Relaxed structures: P4/nmm SnO(001) on P4/nmm BaHfN2(001)

5 cells of SnO(001) on 4 of BaHfN2(001), with [2-10] along [100]; the film is strained by −2.9% and −2.9% in the plane and +2.5% along its normal. The learned potential PET-MAD placed the film on the substrate, for up to three pairs of terminations. DFT then relaxed up to 6 Å on each side of the interface, with the rest of the substrate held and the rest of the film rigid, and the same atoms of each slab alone.

The interface (24 Ba, 24 Hf, 48 N, 50 O and 50 Sn atoms), relaxed in r2SCAN+rVV10:
196
Lattice="8.2456 0 0 0 8.2456 0 0 0 64" pbc="T T F"
Ba 0.004 2.057 7.61
Ba 4.127 2.057 7.61
Ba 0.004 6.18 7.61
Ba 4.127 6.18 7.61
N 2.055 4.116 7.958
N 6.177 4.116 7.958
N 2.055 8.239 7.958
N 6.177 8.239 7.958
Hf 2.061 4.12 9.922
Hf 6.183 4.12 9.922
Hf 2.061 8.243 9.922
Hf 6.183 8.243 9.922
N 2.062 2.059 10.645
N 6.185 2.059 10.645
N 0 4.122 10.643
N 4.123 4.122 10.643
N 2.062 6.182 10.645
N 6.185 6.182 10.645
N 0 8.244 10.643
N 4.123 8.244 10.643
Hf 0.001 2.061 11.354
Hf 4.124 2.061 11.354
Hf 0.001 6.183 11.354
Hf 4.124 6.183 11.354
N 0 2.061 13.333
N 4.123 2.061 13.333
N 0 6.184 13.333
N 4.123 6.184 13.333
Ba 2.061 0 13.55
Ba 6.184 0 13.55
Ba 2.061 4.123 13.55
Ba 6.184 4.123 13.55
Ba 0 2.061 16.082
Ba 4.123 2.061 16.082
Ba 0 6.184 16.082
Ba 4.123 6.184 16.082
N 2.061 0 16.299
N 6.184 0 16.299
N 2.061 4.123 16.299
N 6.184 4.123 16.299
Hf 2.061 0 18.279
Hf 6.184 0 18.279
Hf 2.061 4.123 18.279
Hf 6.184 4.123 18.279
N 0 0 18.994
N 4.123 0 18.994
N 2.061 2.061 18.994
N 6.184 2.061 18.994
N 0 4.123 18.994
N 4.123 4.123 18.994
N 2.061 6.184 18.994
N 6.184 6.184 18.994
Hf 0 2.061 19.709
Hf 4.123 2.061 19.709
Hf 0 6.184 19.709
Hf 4.123 6.184 19.709
N 0 2.061 21.688
N 4.123 2.061 21.688
N 0 6.184 21.688
N 4.123 6.184 21.688
Ba 2.061 0 21.906
Ba 6.184 0 21.906
Ba 2.061 4.123 21.906
Ba 6.184 4.123 21.906
Ba 0 2.061 24.438
Ba 4.123 2.061 24.438
Ba 0 6.184 24.438
Ba 4.123 6.184 24.438
N 2.061 0 24.655
N 6.184 0 24.655
N 2.061 4.123 24.655
N 6.184 4.123 24.655
Hf 2.062 4.121 26.637
Hf 6.186 4.121 26.638
Hf 2.06 8.244 26.636
Hf 6.183 8.244 26.638
N 8.242 0 27.33
N 2.06 2.06 27.326
N 6.184 2.06 27.345
N 0.002 4.12 27.34
N 4.125 4.118 27.331
N 2.06 6.182 27.318
N 6.185 6.183 27.339
N 4.12 8.245 27.329
Hf 0.006 2.058 28.062
Hf 4.116 2.055 28.06
Hf 0.006 6.187 28.058
Hf 4.115 6.18 28.054
N 0.009 2.064 30.023
N 4.116 2.05 30.02
N 0.008 6.204 30.017
N 4.112 6.166 30.011
Ba 6.127 4.106 30.333
Ba 1.997 4.112 30.418
Ba 2.117 8.243 30.447
Ba 6.237 8.233 30.359
Sn 7.223 0.253 34.014
Sn 2.279 1.901 34.032
Sn 5.601 3.563 34.016
Sn 0.657 5.168 34.025
Sn 3.927 6.889 34.03
O 8.055 6.831 35.145
O 3.094 0.283 35.248
O 0.607 1.06 35.18
O 6.407 1.914 35.17
O 3.954 2.746 35.155
O 1.477 3.524 35.243
O 7.251 4.365 35.203
O 4.776 5.223 35.165
O 2.291 6.024 35.211
O 5.581 7.696 35.22
Sn 4.766 1.105 36.405
Sn 8.051 2.713 36.408
Sn 3.135 4.38 36.398
Sn 6.417 6.029 36.388
Sn 1.44 7.668 36.4
Sn 7.234 0.257 38.939
Sn 2.287 1.906 38.939
Sn 5.585 3.556 38.939
Sn 0.638 5.205 38.939
Sn 3.936 6.854 38.939
O 3.111 0.258 40.127
O 0.638 1.081 40.126
O 6.41 1.907 40.127
O 3.936 2.73 40.126
O 1.462 3.556 40.127
O 7.234 4.38 40.126
O 4.761 5.205 40.127
O 2.287 6.029 40.126
O 8.059 6.854 40.127
O 5.585 7.678 40.126
Sn 4.762 1.081 41.315
Sn 8.06 2.73 41.315
Sn 3.113 4.38 41.315
Sn 6.411 6.029 41.315
Sn 1.464 7.678 41.315
Sn 7.234 0.257 43.829
Sn 2.287 1.906 43.829
Sn 5.585 3.556 43.829
Sn 0.638 5.205 43.829
Sn 3.936 6.854 43.829
O 3.111 0.258 45.017
O 0.638 1.081 45.016
O 6.41 1.907 45.017
O 3.936 2.73 45.016
O 1.462 3.556 45.017
O 7.234 4.38 45.016
O 4.761 5.205 45.017
O 2.287 6.029 45.016
O 8.059 6.854 45.017
O 5.585 7.678 45.016
Sn 4.762 1.081 46.204
Sn 8.06 2.73 46.204
Sn 3.113 4.38 46.204
Sn 6.411 6.029 46.204
Sn 1.464 7.678 46.204
Sn 7.234 0.257 48.718
Sn 2.287 1.906 48.718
Sn 5.585 3.556 48.718
Sn 0.638 5.205 48.718
Sn 3.936 6.854 48.718
O 3.111 0.258 49.906
O 0.638 1.081 49.905
O 6.41 1.907 49.906
O 3.936 2.73 49.905
O 1.462 3.556 49.906
O 7.234 4.38 49.905
O 4.761 5.205 49.906
O 2.287 6.029 49.905
O 8.059 6.854 49.906
O 5.585 7.678 49.905
Sn 4.762 1.081 51.094
Sn 8.06 2.73 51.094
Sn 3.113 4.38 51.094
Sn 6.411 6.029 51.094
Sn 1.464 7.678 51.094
Sn 7.233 0.264 53.722
Sn 2.286 1.913 53.722
Sn 5.584 3.563 53.722
Sn 0.637 5.212 53.722
Sn 3.935 6.861 53.722
O 3.109 0.265 54.909
O 0.635 1.089 54.907
O 6.407 1.914 54.909
O 3.934 2.738 54.907
O 1.46 3.563 54.909
O 7.232 4.387 54.907
O 4.758 5.212 54.909
O 2.285 6.036 54.907
O 8.057 6.861 54.909
O 5.583 7.685 54.907
Sn 4.761 1.088 56.108
Sn 8.059 2.737 56.108
Sn 3.111 4.386 56.108
Sn 6.41 6.035 56.108
Sn 1.462 7.684 56.108

The strained slab of P4/nmm SnO(001) alone (50 O and 50 Sn atoms), relaxed in r2SCAN+rVV10:
100
Lattice="8.2456 0 0 0 8.2456 0 0 0 35.84" pbc="T T F"
Sn 7.239 0.248 6.867
Sn 2.291 1.897 6.867
Sn 5.589 3.546 6.867
Sn 0.642 5.195 6.867
Sn 3.941 6.845 6.867
O 3.116 0.248 8.06
O 0.642 1.072 8.06
O 6.414 1.897 8.06
O 3.94 2.722 8.06
O 1.466 3.546 8.06
O 7.238 4.371 8.06
O 4.765 5.195 8.06
O 2.291 6.02 8.06
O 8.063 6.845 8.06
O 5.59 7.669 8.06
Sn 4.765 1.072 9.248
Sn 8.063 2.721 9.248
Sn 3.116 4.37 9.248
Sn 6.414 6.02 9.248
Sn 1.467 7.669 9.249
Sn 7.241 0.242 11.857
Sn 2.294 1.892 11.857
Sn 5.592 3.541 11.857
Sn 0.645 5.19 11.857
Sn 3.943 6.839 11.857
O 3.118 0.243 13.045
O 0.644 1.066 13.043
O 6.417 1.892 13.045
O 3.943 2.716 13.043
O 1.469 3.541 13.045
O 7.241 4.365 13.043
O 4.768 5.19 13.045
O 2.294 6.014 13.043
O 8.066 6.839 13.045
O 5.592 7.663 13.043
Sn 4.769 1.066 14.232
Sn 8.067 2.716 14.232
Sn 3.12 4.365 14.232
Sn 6.418 6.014 14.232
Sn 1.471 7.663 14.232
Sn 7.241 0.242 16.747
Sn 2.294 1.892 16.747
Sn 5.592 3.541 16.747
Sn 0.645 5.19 16.747
Sn 3.943 6.839 16.747
O 3.118 0.243 17.934
O 0.644 1.066 17.933
O 6.417 1.892 17.934
O 3.943 2.716 17.933
O 1.469 3.541 17.934
O 7.241 4.365 17.933
O 4.768 5.19 17.934
O 2.294 6.014 17.933
O 8.066 6.839 17.934
O 5.592 7.663 17.933
Sn 4.769 1.066 19.122
Sn 8.067 2.716 19.122
Sn 3.12 4.365 19.122
Sn 6.418 6.014 19.122
Sn 1.471 7.663 19.122
Sn 7.241 0.242 21.636
Sn 2.294 1.892 21.636
Sn 5.592 3.541 21.636
Sn 0.645 5.19 21.636
Sn 3.943 6.839 21.636
O 3.118 0.243 22.824
O 0.644 1.066 22.823
O 6.417 1.892 22.824
O 3.943 2.716 22.823
O 1.469 3.541 22.824
O 7.241 4.365 22.823
O 4.768 5.19 22.824
O 2.294 6.014 22.823
O 8.066 6.839 22.824
O 5.592 7.663 22.823
Sn 4.769 1.066 24.011
Sn 8.067 2.716 24.011
Sn 3.12 4.365 24.011
Sn 6.418 6.014 24.011
Sn 1.471 7.663 24.011
Sn 7.24 0.249 26.639
Sn 2.293 1.899 26.639
Sn 5.591 3.548 26.639
Sn 0.644 5.197 26.639
Sn 3.942 6.846 26.639
O 3.116 0.25 27.826
O 0.642 1.074 27.824
O 6.414 1.899 27.826
O 3.941 2.723 27.824
O 1.467 3.548 27.826
O 7.239 4.372 27.824
O 4.765 5.197 27.826
O 2.291 6.021 27.824
O 8.063 6.846 27.826
O 5.59 7.67 27.824
Sn 4.767 1.073 29.026
Sn 8.066 2.722 29.026
Sn 3.118 4.371 29.026
Sn 6.417 6.02 29.026
Sn 1.469 7.67 29.026
